Relaxed crystal structures

Ba2PdGa (R3m), relaxed in r2SCAN+rVV10:
{"group": "R3m", "cell": {"a": 4.511, "c": 25.917}, "sites": [["Ba", "3a", 0, 0, 0], ["Ba", "3a", 0, 0, 0.1651], ["Pd", "3a", 0, 0, 0.4159], ["Ga", "3a", 0, 0, 0.7492]]}

Ca2PdZn (R3m), relaxed in r2SCAN+rVV10:
{"group": "R3m", "cell": {"a": 4.304, "c": 21.113}, "sites": [["Ca", "3a", 0, 0, 0], ["Ca", "3a", 0, 0, 0.1765], ["Pd", "3a", 0, 0, 0.4206], ["Zn", "3a", 0, 0, 0.7554]]}
